Relaxed crystal structures

LaZnAsTe (P3m1), relaxed in r2SCAN+rVV10:
{"group": "P3m1", "cell": {"a": 4.295, "c": 7.105}, "sites": [["La", "1a", 0, 0, 0], ["As", "1b", "1/3", "2/3", 0.2491], ["Zn", "1c", "2/3", "1/3", 0.3573], ["Te", "1c", "2/3", "1/3", 0.7232]]}

Mg2Zn3As2Te2 (P-421m), relaxed in r2SCAN+rVV10:
{"group": "P-42_1m", "cell": {"a": 5.97, "c": 12.783}, "sites": [["Zn", "2a", 0, 0, 0], ["Zn", "2c", 0, 0.5, -0.0005], ["Zn", "2c", 0, 0.5, 0.2336], ["Mg", "2c", 0, 0.5, 0.7648], ["Mg", "2b", 0, 0, 0.5], ["As", "4e", 0.2425, 0.7425, 0.1138], ["Te", "4e", 0.2585, 0.7585, 0.6373]]}

Mg4Zn4As2Te3Se2 (R3m), relaxed in r2SCAN+rVV10:
{"group": "R3m", "cell": {"a": 4.092, "c": 70.345}, "sites": [["Te", "3a", 0, 0, 0], ["Te", "3a", 0, 0, 0.3826], ["Te", "3a", 0, 0, 0.2841], ["Mg", "3a", 0, 0, 0.6913], ["Mg", "3a", 0, 0, 0.6421], ["Mg", "3a", 0, 0, 0.7406], ["Mg", "3a", 0, 0, 0.5928], ["As", "3a", 0, 0, 0.0965], ["As", "3a", 0, 0, 0.9035], ["Zn", "3a", 0, 0, 0.4415], ["Zn", "3a", 0, 0, 0.2252], ["Zn", "3a", 0, 0, 0.1338], ["Zn", "3a", 0, 0, 0.8663], ["Se", "3a", 0, 0, 0.4779], ["Se", "3a", 0, 0, 0.1888]]}

Ca4Zn4As2Te3Se2 (P-3m1), relaxed in r2SCAN+rVV10:
{"group": "P-3m1", "cell": {"a": 4.231, "c": 24.685}, "sites": [["Te", "1a", 0, 0, 0], ["Ca", "2d", "1/3", "2/3", 0.0776], ["Te", "2d", "2/3", "1/3", 0.1553], ["Ca", "2c", 0, 0, 0.2329], ["As", "2d", "1/3", "2/3", 0.3054], ["Zn", "2d", "2/3", "1/3", 0.3331], ["Zn", "2d", "1/3", "2/3", 0.4108], ["Se", "2d", "2/3", "1/3", 0.4366]]}

Ca2Mg2Zn4As2Te3Se2 (R3m), relaxed in r2SCAN+rVV10:
{"group": "R3m", "cell": {"a": 4.152, "c": 72.488}, "sites": [["Te", "3a", 0, 0, 0], ["Te", "3a", 0, 0, 0.3882], ["Te", "3a", 0, 0, 0.2867], ["Ca", "3a", 0, 0, 0.694], ["Mg", "3a", 0, 0, 0.6433], ["Mg", "3a", 0, 0, 0.7448], ["Ca", "3a", 0, 0, 0.5925], ["As", "3a", 0, 0, 0.1002], ["As", "3a", 0, 0, 0.9011], ["Zn", "3a", 0, 0, 0.4442], ["Zn", "3a", 0, 0, 0.2244], ["Zn", "3a", 0, 0, 0.1361], ["Zn", "3a", 0, 0, 0.865], ["Se", "3a", 0, 0, 0.4795], ["Se", "3a", 0, 0, 0.1889]]}
